Relaxed structures from a DFT study of P on N's site in Si3N4 (P63/m)

They can include metastable forms, forms that only their symmetry keeps from distorting, and reference structures, such as a clean host or a free molecule. Many lattices were held, and may come from another functional. Learned potentials proposed many of the starting structures, and made any amorphous part.

A supercell with the defect (47 N, 1 P and 36 Si atoms), relaxed in HSE06:
84
Lattice="3.8027 -6.5865 -5.8122 3.8027 6.5865 -5.8122 7.6055 0 5.8122" pbc="T T T"
N 6.589 2.152 -9.432
Si 5.37 -1.576 -7.991
P 8.339 -1.469 -7.99
Si 10.368 -0.975 -7.994
Si 7.405 2.656 -7.987
N 6.083 -2.097 -6.475
N 10.22 -0.115 -6.476
Si 5.193 1.127 -6.54
Si 9.855 1.57 -6.522
N 6.594 2.156 -6.536
Si 7.715 -2.694 -6.394
N 5.165 -4.631 -5.079
Si 3.579 -3.926 -5.077
N 11.37 -2.207 -5.136
Si 12.955 -1.539 -5.123
Si 10.03 -1.136 -5.086
N 5.215 0.192 -5.077
N 12.842 0.191 -5.086
N 8.987 1.974 -5.078
Si 7.398 2.675 -5.088
N 4.832 4.422 -5.147
N 7.62 4.388 -5.085
Si 6.252 5.442 -5.094
N 3.754 -2.21 -5.035
N 8.592 -2.117 -5.019
Si 5.333 -1.539 -5.048
Si 3.925 3.887 -3.773
N 13.698 -2.098 -3.692
N 3.795 2.177 -3.659
N 6.425 6.467 -3.702
Si 6.049 -5.019 -3.644
N 10.391 -4.418 -3.638
N 7.628 -4.333 -3.618
Si 7.808 -2.622 -3.58
N 6.201 -1.974 -3.608
N 2.39 -0.204 -3.631
N 10.019 -0.204 -3.624
Si 12.801 1.12 -3.624
Si 5.186 1.153 -3.634
Si 9.83 1.513 -3.631
N 6.581 2.194 -3.631
N 11.425 2.177 -3.639
N 5.202 -4.617 -2.175
Si 11.187 -3.923 -2.18
N 3.797 -2.208 -2.162
N 11.374 -2.213 -2.178
N 8.612 -2.12 -2.151
Si 5.377 -1.518 -2.163
Si 2.425 -1.16 -2.187
Si 10.032 -1.143 -2.171
N 5.202 0.21 -2.178
N 12.824 0.162 -2.174
N 8.988 1.955 -2.181
Si 7.414 2.679 -2.187
N 7.723 4.378 -2.198
Si 9.292 5.068 -2.196
Si 11.644 3.901 -0.768
Si 8.98 -5.43 -0.715
N 10.392 -4.428 -0.725
N 7.635 -4.345 -0.728
Si 7.821 -2.64 -0.719
N 6.226 -1.966 -0.723
N 2.396 -0.211 -0.742
N 10.02 -0.202 -0.717
Si 5.186 1.16 -0.73
Si 2.194 1.508 -0.726
Si 9.826 1.517 -0.727
N 3.793 2.18 -0.696
N 6.574 2.2 -0.748
N 11.423 2.186 -0.74
N 10.064 4.614 -0.735
N 8.625 -2.165 0.722
Si 5.405 -1.51 0.727
Si 10.016 -1.148 0.734
N 5.243 0.216 0.721
N 8.968 1.956 0.715
Si 7.385 2.669 0.717
Si 7.842 -2.697 2.159
N 6.276 -1.963 2.157
Si 5.173 1.17 2.17
Si 9.799 1.515 2.176
N 8.638 -2.189 3.602
N 5.194 0.203 3.628
N 8.969 1.956 3.632

A supercell with the defect (47 N, 1 P and 36 Si atoms), relaxed in PBEsol:
84
Lattice="3.8027 -6.5865 -5.8122 3.8027 6.5865 -5.8122 7.6055 0 5.8122" pbc="T T T"
N 6.575 2.148 -9.431
Si 5.378 -1.594 -7.991
P 8.32 -1.402 -7.992
Si 10.375 -0.961 -7.993
Si 7.389 2.657 -7.987
N 6.086 -2.122 -6.478
N 10.236 -0.098 -6.472
Si 5.184 1.112 -6.541
Si 9.849 1.587 -6.522
N 6.581 2.152 -6.535
Si 7.736 -2.687 -6.412
N 5.153 -4.627 -5.08
Si 3.562 -3.928 -5.077
N 11.368 -2.208 -5.135
Si 12.961 -1.557 -5.121
Si 10.038 -1.123 -5.087
N 5.214 0.176 -5.079
N 12.847 0.174 -5.084
N 8.975 1.981 -5.078
Si 7.382 2.677 -5.087
N 4.847 4.428 -5.142
N 7.619 4.387 -5.083
Si 6.261 5.454 -5.093
N 3.753 -2.213 -5.033
N 8.601 -2.106 -5.026
Si 5.338 -1.557 -5.049
Si 3.947 3.894 -3.757
N 13.702 -2.125 -3.69
N 3.8 2.181 -3.653
N 6.442 6.483 -3.704
Si 6.042 -5.004 -3.646
N 10.375 -4.423 -3.636
N 7.629 -4.331 -3.621
Si 7.822 -2.621 -3.585
N 6.207 -1.991 -3.609
N 2.4 -0.188 -3.629
N 10.029 -0.191 -3.623
Si 5.178 1.139 -3.634
Si 12.792 1.105 -3.624
Si 9.824 1.527 -3.631
N 6.565 2.193 -3.629
N 11.426 2.176 -3.64
N 5.191 -4.611 -2.176
Si 11.171 -3.924 -2.179
N 3.796 -2.21 -2.16
N 11.374 -2.215 -2.178
N 8.622 -2.11 -2.154
Si 5.383 -1.535 -2.163
Si 2.435 -1.146 -2.186
Si 10.044 -1.13 -2.171
N 12.821 0.145 -2.174
N 5.202 0.194 -2.18
N 8.978 1.962 -2.181
Si 7.397 2.676 -2.185
N 7.714 4.373 -2.196
Si 9.293 5.05 -2.195
Si 11.66 3.899 -0.765
Si 8.968 -5.446 -0.715
N 10.377 -4.434 -0.724
N 7.636 -4.344 -0.731
Si 7.837 -2.639 -0.721
N 6.233 -1.982 -0.722
N 2.405 -0.196 -0.741
N 10.03 -0.188 -0.715
Si 5.177 1.146 -0.732
Si 2.19 1.525 -0.727
Si 9.82 1.531 -0.726
N 3.797 2.184 -0.705
N 6.557 2.201 -0.746
N 11.424 2.185 -0.738
N 10.072 4.6 -0.732
N 8.638 -2.158 0.722
Si 5.41 -1.527 0.727
Si 10.026 -1.134 0.735
N 5.245 0.201 0.718
N 8.957 1.962 0.714
Si 7.369 2.668 0.719
Si 7.858 -2.699 2.159
N 6.283 -1.976 2.158
Si 5.16 1.154 2.168
Si 9.795 1.534 2.177
N 8.652 -2.185 3.603
N 5.182 0.186 3.628
N 8.957 1.962 3.632

A supercell with the defect (47 N, 1 P and 36 Si atoms), relaxed in RPBE:
84
Lattice="3.8027 -6.5865 -5.8122 3.8027 6.5865 -5.8122 7.6055 0 5.8122" pbc="T T T"
N 6.58 2.145 -9.43
Si 5.375 -1.593 -7.991
P 8.308 -1.389 -7.992
Si 10.365 -0.967 -7.993
Si 7.393 2.655 -7.987
N 6.082 -2.123 -6.478
N 10.237 -0.101 -6.473
Si 5.186 1.114 -6.541
Si 9.851 1.583 -6.522
N 6.585 2.148 -6.536
Si 7.734 -2.682 -6.417
N 5.154 -4.634 -5.079
Si 3.566 -3.931 -5.076
N 11.368 -2.209 -5.134
Si 12.961 -1.555 -5.12
Si 10.036 -1.125 -5.087
N 5.22 0.178 -5.079
N 12.854 0.176 -5.083
N 8.976 1.974 -5.079
Si 7.385 2.674 -5.088
N 4.841 4.433 -5.139
N 7.619 4.386 -5.085
Si 6.26 5.453 -5.093
N 3.752 -2.214 -5.033
N 8.596 -2.099 -5.03
Si 5.337 -1.555 -5.049
Si 3.945 3.899 -3.753
N 13.698 -2.127 -3.689
N 6.443 6.48 -3.704
Si 6.045 -5.008 -3.646
N 10.379 -4.425 -3.636
N 7.631 -4.331 -3.623
Si 7.819 -2.618 -3.588
N 6.206 -1.987 -3.61
N 2.397 -0.189 -3.629
N 10.026 -0.193 -3.623
Si 5.182 1.141 -3.634
Si 12.795 1.107 -3.623
Si 9.824 1.523 -3.631
N 3.803 2.183 -3.649
N 6.569 2.191 -3.63
N 11.426 2.176 -3.639
N 5.193 -4.617 -2.176
Si 11.174 -3.927 -2.179
N 3.796 -2.21 -2.16
N 11.371 -2.216 -2.178
N 8.616 -2.105 -2.156
Si 5.383 -1.532 -2.163
Si 2.433 -1.148 -2.186
Si 10.04 -1.132 -2.171
N 12.825 0.146 -2.174
N 5.208 0.196 -2.18
N 8.977 1.955 -2.181
Si 7.399 2.673 -2.186
N 7.709 4.371 -2.196
Si 9.29 5.053 -2.195
Si 11.657 3.902 -0.763
Si 8.972 -5.445 -0.714
N 10.382 -4.437 -0.724
N 7.638 -4.344 -0.73
Si 7.834 -2.637 -0.721
N 6.232 -1.978 -0.723
N 2.403 -0.198 -0.741
N 10.027 -0.191 -0.715
Si 5.18 1.148 -0.732
Si 2.192 1.523 -0.727
Si 9.82 1.528 -0.726
N 3.799 2.187 -0.709
N 6.56 2.2 -0.747
N 11.424 2.186 -0.737
N 10.07 4.603 -0.733
N 8.631 -2.154 0.723
Si 5.41 -1.523 0.727
Si 10.023 -1.136 0.736
N 5.25 0.204 0.717
N 8.956 1.956 0.714
Si 7.372 2.666 0.719
Si 7.854 -2.697 2.16
N 6.28 -1.972 2.159
Si 5.164 1.155 2.168
Si 9.797 1.532 2.177
N 8.647 -2.181 3.604
N 5.192 0.189 3.628
N 8.957 1.956 3.632
